Relaxed structures: Pnma PrScO3(001) on Fm-3m Rb2O(110)

2 cells of PrScO3(001) on 3 of Rb2O(110), with [010] along [1-1-2]; the film is strained by +2.2% and +0.1% in the plane and −0.5% along its normal. The learned potential PET-MAD placed the film on the substrate, for up to three pairs of terminations. DFT then relaxed up to 6 Å on each side of the interface, with the rest of the substrate held and the rest of the film rigid, and the same atoms of each slab alone.

The interface (108 O, 28 Pr, 48 Rb and 28 Sc atoms), relaxed in r2SCAN+rVV10:
212
Lattice="4.7417 6.7058 0 -9.4834 6.7058 0 0 0 51.2" pbc="T T F"
Rb 0.004 1.752 6.769
Rb -4.745 4.96 6.77
Rb -0.004 4.96 6.77
Rb -4.737 8.457 6.769
Rb 0.004 8.457 6.769
Rb -4.745 11.666 6.77
O -2.38 3.351 7.133
O 2.362 3.351 7.133
O -2.38 10.057 7.133
O -4.747 6.706 9.082
O -0.006 6.706 9.082
O 4.736 6.706 9.082
Rb -7.115 5.045 9.265
Rb -2.374 5.045 9.265
Rb 2.368 5.045 9.265
Rb -7.112 8.366 9.269
Rb -2.371 8.366 9.269
Rb 2.371 8.366 9.269
Rb 0 1.676 11.644
O -2.371 3.353 11.644
O 2.371 3.353 11.644
Rb -4.742 5.029 11.644
Rb 0 5.029 11.644
Rb -4.742 8.382 11.644
Rb 0 8.382 11.644
O -2.371 10.059 11.644
Rb -4.742 11.735 11.644
O 0 0 14.015
Rb -2.371 1.676 14.015
Rb -7.113 5.029 14.015
Rb -2.371 5.029 14.015
Rb 2.371 5.029 14.015
O -4.742 6.706 14.015
O 0 6.706 14.015
Rb -7.113 8.382 14.015
Rb -2.371 8.382 14.015
Rb 0 1.676 16.385
O -2.371 3.353 16.385
O 2.371 3.353 16.385
Rb -4.742 5.029 16.385
Rb 0 5.029 16.385
Rb -4.742 8.382 16.385
Rb 0 8.382 16.385
O -2.371 10.059 16.385
Rb -4.742 11.735 16.385
O 0 0 18.756
Rb -2.371 1.676 18.756
Rb -7.113 5.029 18.756
Rb -2.371 5.029 18.756
Rb 2.371 5.029 18.756
O -4.742 6.706 18.756
O 0 6.706 18.756
Rb -7.113 8.382 18.756
Rb -2.371 8.382 18.756
Rb 0.002 9.247 20.773
Rb -4.755 11.596 20.934
Rb 0.022 5.014 20.966
O -7.06 10.026 20.986
Rb -4.684 8.018 21.064
O -2.595 9.941 21.169
O -2.252 3.508 21.352
Rb -0.051 1.757 21.795
Rb -4.444 4.765 23.339
Rb 2.543 4.746 23.394
Rb -2.263 8.885 23.812
Rb 1.646 8.305 23.901
Rb -3.357 12.127 23.891
Rb -1.312 5.134 24.033
O 3.88 6.913 24.07
Rb -5.874 8.406 24.084
O -3.786 6.908 24.559
O 0.952 4.732 25.399
O -3.218 3.917 25.639
O -0.744 7.502 25.626
O -5.428 10.66 25.606
O -7.746 7.476 25.735
O -2.417 11.098 26.18
Pr 4.052 6.617 26.287
O 2.046 7.918 26.529
Pr 1.923 3.092 26.729
Sc 0.561 6.275 26.696
Pr -3.004 6.469 26.722
Sc -1.851 3.127 26.927
Sc -6.512 6.358 26.875
Sc -4.044 9.878 26.853
Pr -0.304 9.51 26.999
O -5.192 8.05 27.152
O -1 4.964 27.321
O -0.253 1.957 27.675
O -5.041 5.174 27.808
O -2.489 8.819 27.797
O 2.237 5.541 27.86
O -2.986 3.247 28.536
O -0.064 7.383 28.486
O -4.693 10.646 28.539
O -7.467 6.699 28.562
O -7.376 9.597 29.044
O -2.787 6.299 29.174
Sc 0.692 1.387 29.502
Sc 3.081 4.706 29.525
Pr 2.029 7.762 29.458
Sc -4.076 4.749 29.574
Sc -1.754 8.039 29.57
Pr -5.457 8.21 29.603
Pr -2.656 11.276 29.565
Pr -0.778 4.937 29.681
O -0.749 9.889 30.041
O 4.076 6.534 30.06
O -0.422 2.735 30.699
O 1.401 5.382 30.69
O -5.224 6.041 30.738
O -3.358 8.706 30.734
O -2.813 4.404 31.189
O -1.012 6.99 31.204
O -7.555 7.757 31.189
O -5.753 10.343 31.204
O 1.678 8.2 31.769
O -3.064 11.553 31.769
Pr 1.635 3.189 32.257
Pr -3.107 6.542 32.257
Sc -1.718 3.065 32.35
Pr 4.413 6.29 32.447
Sc -6.459 6.418 32.35
Sc 0.651 6.416 32.35
Pr -0.329 9.643 32.447
Sc -4.091 9.769 32.35
O -0.376 4.632 32.932
O -5.117 7.985 32.932
O -0.626 1.723 33.514
O -5.367 5.076 33.514
O 2.316 5.84 33.501
O -2.425 9.193 33.501
O -2.998 3.402 33.973
O -7.74 6.755 33.973
O -0.057 7.516 33.99
O -4.799 10.869 33.99
O 1.993 2.957 34.558
O -2.748 6.31 34.558
Pr 2.04 7.969 35.046
Pr -2.702 11.322 35.046
Sc 0.653 1.388 35.14
Sc -4.089 4.74 35.14
Sc 3.022 4.739 35.141
Sc -1.72 8.092 35.141
Pr -0.737 4.868 35.233
Pr -5.478 8.221 35.233
O 4.048 6.524 35.723
O -0.694 9.877 35.723
O -0.443 2.728 36.301
O 1.359 5.32 36.286
O -5.185 6.081 36.301
O -3.382 8.673 36.286
O -2.813 4.404 36.769
O -1.012 6.99 36.783
O -7.555 7.757 36.769
O -5.753 10.343 36.783
O 1.678 8.2 37.348
O -3.064 11.553 37.348
Pr 1.635 3.189 37.836
Pr -3.107 6.542 37.836
Sc -1.718 3.065 37.93
Sc -6.459 6.418 37.93
Sc 0.651 6.416 37.93
Sc -4.091 9.769 37.93
Pr 4.413 6.29 38.027
Pr -0.329 9.643 38.027
O -0.376 4.632 38.512
O -5.117 7.985 38.512
O -0.626 1.723 39.094
O -5.367 5.076 39.094
O 2.316 5.84 39.08
O -2.425 9.193 39.08
O -3.003 3.398 39.556
O -7.744 6.751 39.556
O -0.074 7.514 39.565
O -4.816 10.867 39.565
O 1.987 2.964 40.195
O -2.755 6.317 40.195
Pr 2.046 7.952 40.648
Pr -2.696 11.305 40.648
Sc 0.659 1.394 40.747
Sc -4.083 4.747 40.747
Sc 3.028 4.738 40.74
Sc -1.713 8.091 40.74
Pr -0.785 4.922 40.845
Pr -5.526 8.275 40.845
O 4.021 6.557 41.303
O -0.721 9.91 41.303
O -0.656 2.686 41.74
O 1.369 5.55 41.732
O -5.398 6.039 41.74
O -3.372 8.903 41.732
O -2.872 4.404 42.42
O -0.99 7.062 42.417
O -7.613 7.757 42.42
O -5.732 10.415 42.417
O 1.611 8.26 43.313
O -3.131 11.613 43.313
Sc -1.561 2.997 43.468
Sc -6.302 6.35 43.468
Sc 0.775 6.299 43.462
Sc -3.967 9.652 43.462
Pr 4.302 6.36 43.593
Pr -0.44 9.713 43.593
Pr 1.66 3.199 43.653
Pr -3.082 6.552 43.653
O -0.37 4.632 43.836
O -5.112 7.985 43.836
O -0.182 1.807 44.385
O -4.923 5.16 44.385
O 2.355 5.395 44.38
O -2.386 8.747 44.38

The strained slab of Pnma PrScO3(001) alone (84 O, 28 Pr and 28 Sc atoms), relaxed in r2SCAN+rVV10:
140
Lattice="4.7417 6.7058 0 -9.4834 6.7058 0 0 0 32" pbc="T T F"
O -3.36 4.319 6.812
O -1.088 7.529 6.816
O -8.102 7.671 6.812
O -5.83 10.882 6.816
O 2.051 7.927 7.074
O -2.69 11.28 7.074
Pr 3.997 6.553 7.369
Pr -0.744 9.905 7.369
Pr 1.664 3.175 7.603
Pr -3.078 6.528 7.603
Sc -1.976 3.134 7.657
Sc -6.718 6.487 7.657
Sc 0.487 6.616 7.663
Sc -4.254 9.969 7.663
O -0.354 4.6 7.842
O -5.096 7.953 7.842
O -0.58 1.783 8.784
O -5.321 5.136 8.784
O 2.229 5.751 8.785
O -2.513 9.103 8.785
O -2.797 3.375 9.417
O -7.539 6.727 9.417
O -0.016 7.301 9.428
O -4.758 10.653 9.428
O -2.69 6.25 9.821
O -7.432 9.603 9.821
Pr 2.105 7.89 10.342
Pr -2.637 11.243 10.342
Sc 0.656 1.348 10.401
Sc -4.086 4.701 10.401
Sc 3.045 4.732 10.411
Sc -1.697 8.085 10.411
Pr -0.734 4.868 10.479
Pr -5.475 8.222 10.479
O 4.053 6.513 10.972
O -0.689 9.866 10.972
O -0.415 2.725 11.585
O 1.383 5.288 11.579
O -5.156 6.078 11.585
O -3.359 8.641 11.579
O -2.805 4.392 12.045
O -7.547 7.745 12.045
O -1.004 6.978 12.06
O -5.745 10.331 12.06
O 1.686 8.188 12.625
O -3.055 11.541 12.625
Pr 1.643 3.177 13.113
Pr -3.099 6.53 13.113
Sc -1.709 3.053 13.206
Sc -6.451 6.406 13.206
Sc 0.659 6.404 13.206
Sc -4.082 9.757 13.206
Pr 4.421 6.278 13.304
Pr -0.321 9.631 13.304
O -0.367 4.62 13.788
O -5.109 7.973 13.788
O -0.617 1.711 14.371
O -5.359 5.064 14.371
O 2.325 5.828 14.357
O -2.417 9.181 14.357
O -2.99 3.39 14.829
O -7.732 6.743 14.829
O -0.049 7.504 14.846
O -4.79 10.857 14.846
O 2.002 2.945 15.415
O -2.74 6.298 15.415
Pr 2.048 7.957 15.902
Pr -2.693 11.309 15.902
Sc 0.661 1.376 15.996
Sc -4.081 4.729 15.996
Sc 3.03 4.727 15.997
Sc -1.712 8.08 15.997
Pr -0.728 4.856 16.089
Pr -5.47 8.209 16.089
O 4.056 6.512 16.579
O -0.685 9.865 16.579
O 1.367 5.308 17.143
O -3.374 8.661 17.143
O -0.435 2.716 17.157
O -5.177 6.069 17.157
O -2.805 4.392 17.625
O -1.004 6.978 17.64
O -7.547 7.745 17.625
O -5.745 10.331 17.64
O 1.686 8.188 18.204
O -3.055 11.541 18.204
Pr 1.643 3.177 18.692
Pr -3.099 6.53 18.692
Sc -1.709 3.053 18.786
Sc -6.451 6.406 18.786
Sc 0.659 6.404 18.786
Sc -4.082 9.757 18.786
Pr 4.421 6.278 18.883
Pr -0.321 9.631 18.883
O -0.367 4.62 19.368
O -5.109 7.973 19.368
O 2.325 5.828 19.936
O -2.417 9.181 19.936
O -0.617 1.711 19.95
O -5.359 5.064 19.95
O -2.994 3.386 20.413
O -7.736 6.739 20.413
O -0.066 7.502 20.421
O -4.808 10.855 20.421
O 1.995 2.952 21.051
O -2.747 6.305 21.051
Pr 2.054 7.94 21.504
Pr -2.687 11.293 21.504
Sc 0.667 1.382 21.603
Sc -4.075 4.735 21.603
Sc 3.037 4.726 21.596
Sc -1.705 8.079 21.596
Pr -0.776 4.91 21.702
Pr -5.518 8.263 21.702
O 4.029 6.545 22.159
O -0.712 9.898 22.159
O -0.648 2.674 22.596
O 1.378 5.538 22.588
O -5.389 6.027 22.596
O -3.364 8.891 22.588
O -2.863 4.392 23.276
O -0.982 7.05 23.273
O -7.605 7.745 23.276
O -5.723 10.402 23.273
O 1.619 8.248 24.17
O -3.123 11.601 24.17
Sc -1.552 2.985 24.324
Sc -6.294 6.338 24.324
Sc 0.783 6.287 24.318
Sc -3.959 9.64 24.318
Pr 4.31 6.348 24.45
Pr -0.432 9.701 24.45
Pr 1.668 3.187 24.509
Pr -3.073 6.54 24.509
O -0.362 4.62 24.692
O -5.103 7.973 24.692
O -0.173 1.795 25.241
O -4.915 5.147 25.241
O 2.364 5.383 25.236
O -2.378 8.735 25.236
